Relaxed structures from a DFT study of cyclo[CH(SiI3)CHCHCHCH] adsorbed on Ru/Si-terminated CsCl-type RuSi(110)

They can include metastable forms and reference structures, such as a clean host or a free molecule. Learned potentials proposed many of the starting structures, and made any amorphous part.

A slab (C5H5I3Ru32Si33), relaxed in rev-vdW-DF2 with the first 32 atoms held:
78
Lattice="10.1525 0 0 -3.3842 9.5719 0 0 0 25" pbc="T T F"
Ru 0.846 1.196 6
Si 3.384 1.196 6
Ru 5.922 1.196 6
Si 8.46 1.196 6
Si 0 3.59 6
Ru 2.538 3.59 6
Si 5.076 3.59 6
Ru 7.614 3.59 6
Ru -0.846 5.982 6
Si 1.692 5.982 6
Ru 4.23 5.982 6
Si 6.768 5.982 6
Si -1.692 8.375 6
Ru 0.846 8.375 6
Si 3.384 8.375 6
Ru 5.922 8.375 6
Si 0 0 8.072
Ru 2.538 0 8.072
Si 5.076 0 8.072
Ru 7.614 0 8.072
Ru -0.846 2.393 8.072
Si 1.692 2.393 8.072
Ru 4.23 2.393 8.072
Si 6.768 2.393 8.072
Si -1.692 4.786 8.072
Ru 0.846 4.786 8.072
Si 3.384 4.786 8.072
Ru 5.922 4.786 8.072
Ru -2.538 7.179 8.072
Si 0 7.179 8.072
Ru 2.538 7.179 8.072
Si 5.076 7.179 8.072
Ru 0.85 1.206 10.072
Ru 5.891 1.214 10.117
Ru 2.522 3.593 10.135
Ru 7.588 3.613 10.117
Ru -0.802 5.948 10.124
Ru 4.221 5.996 10.135
Ru 0.893 8.345 10.124
Ru 5.915 8.368 10.072
Si 3.377 1.191 10.191
Si 8.468 1.191 10.157
Si -0.007 3.579 10.208
Si 5.096 3.575 10.213
Si 1.689 5.985 10.236
Si 6.772 5.991 10.191
Si -1.714 8.391 10.159
Si 3.392 8.386 10.208
Ru 7.645 0.038 12.119
Ru 9.281 2.352 12.119
Si 3.406 4.771 12.059
Ru -2.53 7.205 12.11
Ru -0.868 9.556 12.11
Si 1.628 2.345 12.199
Ru 4.208 2.369 12.216
Si -1.662 4.767 12.199
Ru 5.937 4.815 12.216
Si -0.054 7.217 12.165
Si 5.1 7.255 12.199
Si 1.72 9.55 12.198
Si 6.77 2.392 12.285
Ru 0.874 4.812 12.327
Ru 2.522 7.144 12.327
Si -3.372 9.563 12.448
H 3.688 4.571 14.018
C 0.743 5.742 14.439
C 1.602 6.958 14.439
C 1.573 4.599 14.539
C 2.956 6.557 14.54
C 2.994 5.063 14.757
H -0.296 5.777 14.764
H 1.222 7.926 14.766
H 1.215 3.64 14.912
H 3.741 7.215 14.913
I 4.009 1.876 15.045
I 6.337 5.17 15.045
Si 4.126 4.263 16.047
I 3.687 4.569 18.463

A slab (C5H5I3Ru32Si33), relaxed in rev-vdW-DF2 with the first 32 atoms held:
78
Lattice="10.1525 0 0 -3.3842 9.5719 0 0 0 25" pbc="T T F"
Ru 0.846 1.196 6
Si 3.384 1.196 6
Ru 5.922 1.196 6
Si 8.46 1.196 6
Si 0 3.59 6
Ru 2.538 3.59 6
Si 5.076 3.59 6
Ru 7.614 3.59 6
Ru -0.846 5.982 6
Si 1.692 5.982 6
Ru 4.23 5.982 6
Si 6.768 5.982 6
Si -1.692 8.375 6
Ru 0.846 8.375 6
Si 3.384 8.375 6
Ru 5.922 8.375 6
Si 0 0 8.072
Ru 2.538 0 8.072
Si 5.076 0 8.072
Ru 7.614 0 8.072
Ru -0.846 2.393 8.072
Si 1.692 2.393 8.072
Ru 4.23 2.393 8.072
Si 6.768 2.393 8.072
Si -1.692 4.786 8.072
Ru 0.846 4.786 8.072
Si 3.384 4.786 8.072
Ru 5.922 4.786 8.072
Ru -2.538 7.179 8.072
Si 0 7.179 8.072
Ru 2.538 7.179 8.072
Si 5.076 7.179 8.072
Ru 0.847 1.188 10.086
Ru 5.925 1.203 10.086
Ru 2.547 3.593 10.087
Ru 7.577 3.613 10.12
Ru -0.881 6.011 10.121
Ru 4.265 5.954 10.13
Ru 0.842 8.371 10.086
Ru 5.959 8.353 10.128
Si 3.385 1.197 10.16
Si 8.459 1.196 10.172
Si 0.022 3.574 10.18
Si 5.071 3.584 10.211
Si 1.693 5.985 10.173
Si 6.768 5.984 10.242
Si -1.689 8.383 10.211
Si 3.363 8.391 10.184
Ru 2.56 0.026 12.123
Ru 7.62 0.024 12.122
Ru 4.214 2.366 12.124
Ru 9.3 2.375 12.112
Si -1.647 4.755 12.124
Ru 0.861 4.8 12.112
Ru 2.519 7.166 12.122
Si 5.009 7.227 12.137
Si 0.023 0.022 12.261
Si 1.671 2.409 12.302
Si 6.758 2.386 12.264
Si 3.373 4.758 12.261
Ru 5.952 4.811 12.319
Si 0.002 7.191 12.265
Ru 7.598 7.151 12.318
Si 1.714 9.557 12.293
C 5.759 5.781 14.392
C 6.609 7.006 14.389
H -1.319 4.558 14.454
C 6.602 4.65 14.544
C -2.188 6.614 14.541
H 4.715 5.812 14.706
H 6.215 7.975 14.698
H 6.237 3.695 14.924
C 7.992 5.141 14.89
H -1.423 7.292 14.922
Si 8.363 4.887 16.744
I 8.338 2.458 17.146
I 0.468 5.782 17.145
I 6.7 6.032 18.146

A slab (C5H5I3Ru32Si33), relaxed in rev-vdW-DF2 with the first 32 atoms held:
78
Lattice="10.1525 0 0 -3.3842 9.5719 0 0 0 25" pbc="T T F"
Ru 0.846 1.196 6
Si 3.384 1.196 6
Ru 5.922 1.196 6
Si 8.46 1.196 6
Si 0 3.59 6
Ru 2.538 3.59 6
Si 5.076 3.59 6
Ru 7.614 3.59 6
Ru -0.846 5.982 6
Si 1.692 5.982 6
Ru 4.23 5.982 6
Si 6.768 5.982 6
Si -1.692 8.375 6
Ru 0.846 8.375 6
Si 3.384 8.375 6
Ru 5.922 8.375 6
Si 0 0 8.072
Ru 2.538 0 8.072
Si 5.076 0 8.072
Ru 7.614 0 8.072
Ru -0.846 2.393 8.072
Si 1.692 2.393 8.072
Ru 4.23 2.393 8.072
Si 6.768 2.393 8.072
Si -1.692 4.786 8.072
Ru 0.846 4.786 8.072
Si 3.384 4.786 8.072
Ru 5.922 4.786 8.072
Ru -2.538 7.179 8.072
Si 0 7.179 8.072
Ru 2.538 7.179 8.072
Si 5.076 7.179 8.072
Ru 0.809 1.213 10.116
Ru 5.925 1.207 10.082
Ru 2.544 3.588 10.092
Ru 7.612 3.587 10.135
Ru 4.276 5.946 10.128
Ru -0.886 6.021 10.12
Ru 0.842 8.371 10.082
Ru 5.959 8.354 10.13
Si 3.392 1.198 10.157
Si 8.454 1.191 10.2
Si 0.024 3.578 10.192
Si 5.073 3.585 10.213
Si 1.697 5.99 10.162
Si 6.77 5.992 10.235
Si -1.686 8.388 10.21
Si 3.36 8.387 10.171
Ru 2.57 0.041 12.113
Ru 4.215 2.369 12.13
Si -1.647 4.779 12.07
Ru 0.858 4.823 12.107
Ru 2.533 7.16 12.115
Ru 4.198 9.565 12.12
Si 6.723 2.353 12.202
Ru 9.307 2.369 12.23
Si 5.008 7.207 12.153
Si -3.357 9.568 12.212
Si 1.703 2.425 12.271
Si 3.383 4.767 12.267
Ru 5.991 4.809 12.315
Si 0.016 7.218 12.275
Ru 7.587 7.179 12.331
Si 1.694 9.541 12.358
H -1.181 4.787 14.116
C 5.84 5.688 14.403
C 6.615 6.958 14.446
C 6.76 4.602 14.46
C -2.165 6.656 14.589
H 6.16 7.902 14.745
H 6.465 3.623 14.84
C 8.138 5.169 14.768
H 4.813 5.637 14.766
H -1.426 7.364 14.967
I 9.342 2.071 15.106
Si -1.231 4.339 16.272
I 0.918 5.426 16.755
I 7.496 4.069 18.256

A slab (C5H5I3Ru32Si33), relaxed in rev-vdW-DF2 with the first 32 atoms held:
78
Lattice="10.1525 0 0 -3.3842 9.5719 0 0 0 25" pbc="T T F"
Ru 0.846 1.196 6
Si 3.384 1.196 6
Ru 5.922 1.196 6
Si 8.46 1.196 6
Si 0 3.59 6
Ru 2.538 3.59 6
Si 5.076 3.59 6
Ru 7.614 3.59 6
Ru -0.846 5.982 6
Si 1.692 5.982 6
Ru 4.23 5.982 6
Si 6.768 5.982 6
Si -1.692 8.375 6
Ru 0.846 8.375 6
Si 3.384 8.375 6
Ru 5.922 8.375 6
Si 0 0 8.072
Ru 2.538 0 8.072
Si 5.076 0 8.072
Ru 7.614 0 8.072
Ru -0.846 2.393 8.072
Si 1.692 2.393 8.072
Ru 4.23 2.393 8.072
Si 6.768 2.393 8.072
Si -1.692 4.786 8.072
Ru 0.846 4.786 8.072
Si 3.384 4.786 8.072
Ru 5.922 4.786 8.072
Ru -2.538 7.179 8.072
Si 0 7.179 8.072
Ru 2.538 7.179 8.072
Si 5.076 7.179 8.072
Ru 0.844 1.189 10.089
Ru 5.916 1.192 10.079
Ru 2.541 3.592 10.081
Ru 7.618 3.6 10.085
Ru -0.893 6.023 10.146
Ru 4.198 6.008 10.111
Ru 0.885 8.339 10.133
Ru 5.971 8.348 10.129
Si 3.38 1.194 10.167
Si 8.458 1.215 10.166
Si 0.003 3.584 10.173
Si 5.072 3.57 10.156
Si 1.694 5.975 10.204
Si 6.774 5.972 10.194
Si -1.691 8.381 10.215
Si 3.38 8.384 10.196
Ru 2.557 0.015 12.12
Ru 7.638 0.041 12.102
Ru 4.223 2.376 12.115
Ru 9.301 2.406 12.126
Ru 0.835 4.764 12.116
Ru 5.878 4.754 12.094
Si 5.082 7.202 12.12
Si 0.021 0.054 12.239
Si 3.352 4.725 12.229
Si 0.008 7.175 12.219
Ru 2.567 7.178 12.248
Si 5.09 0.029 12.252
Si 1.687 2.393 12.321
Si 6.768 2.399 12.308
Si 8.446 4.756 12.254
Ru 7.591 7.157 12.362
H 5.647 5.241 14.196
C 6.662 7.214 14.464
H 6.072 8.126 14.583
C -2.081 7.215 14.659
H -1.496 8.127 14.779
C 6.133 5.889 14.998
I 2.784 7.375 15.068
C -1.706 5.949 15.292
C 7.344 5.194 15.527
H -0.68 5.656 15.515
H 7.329 4.174 15.91
Si 4.663 6.03 16.185
I 3.831 3.753 16.579
I 5.243 7.233 18.247

A slab (C5H5I3Ru32Si33), relaxed in rev-vdW-DF2 with the first 32 atoms held:
78
Lattice="10.1525 0 0 -3.3842 9.5719 0 0 0 25" pbc="T T F"
Ru 0.846 1.196 6
Si 3.384 1.196 6
Ru 5.922 1.196 6
Si 8.46 1.196 6
Si 0 3.59 6
Ru 2.538 3.59 6
Si 5.076 3.59 6
Ru 7.614 3.59 6
Ru -0.846 5.982 6
Si 1.692 5.982 6
Ru 4.23 5.982 6
Si 6.768 5.982 6
Si -1.692 8.375 6
Ru 0.846 8.375 6
Si 3.384 8.375 6
Ru 5.922 8.375 6
Si 0 0 8.072
Ru 2.538 0 8.072
Si 5.076 0 8.072
Ru 7.614 0 8.072
Ru -0.846 2.393 8.072
Si 1.692 2.393 8.072
Ru 4.23 2.393 8.072
Si 6.768 2.393 8.072
Si -1.692 4.786 8.072
Ru 0.846 4.786 8.072
Si 3.384 4.786 8.072
Ru 5.922 4.786 8.072
Ru -2.538 7.179 8.072
Si 0 7.179 8.072
Ru 2.538 7.179 8.072
Si 5.076 7.179 8.072
Ru 0.844 1.19 10.089
Ru 5.916 1.192 10.079
Ru 2.542 3.593 10.081
Ru 7.618 3.601 10.085
Ru -0.893 6.024 10.147
Ru 4.198 6.008 10.111
Ru 0.885 8.34 10.133
Ru 5.971 8.349 10.129
Si 3.381 1.195 10.167
Si 8.459 1.216 10.165
Si 0.004 3.586 10.173
Si 5.073 3.571 10.156
Si 1.695 5.975 10.204
Si 6.775 5.973 10.193
Si -1.69 8.383 10.214
Si 3.381 8.385 10.196
Ru 2.559 0.017 12.12
Ru 7.638 0.042 12.102
Ru -0.851 2.407 12.126
Ru 4.225 2.378 12.116
Ru 0.835 4.765 12.116
Ru 5.88 4.756 12.094
Si 5.083 7.202 12.12
Si 0.021 0.057 12.236
Si 3.354 4.726 12.23
Si 0.009 7.176 12.218
Ru 2.568 7.178 12.248
Si 5.091 0.03 12.252
Si 1.688 2.394 12.321
Si 6.769 2.4 12.308
Si 8.447 4.759 12.256
Ru 7.592 7.162 12.362
H 5.676 5.237 14.205
C 6.659 7.228 14.46
H 6.054 8.131 14.573
C -2.084 7.252 14.654
H -1.514 8.175 14.769
C 6.15 5.898 15.004
I 2.788 7.364 15.069
C -1.69 5.998 15.297
C 7.372 5.228 15.539
H -0.659 5.724 15.523
H 7.374 4.211 15.931
Si 4.676 6.029 16.186
I 3.861 3.746 16.578
I 5.24 7.235 18.25
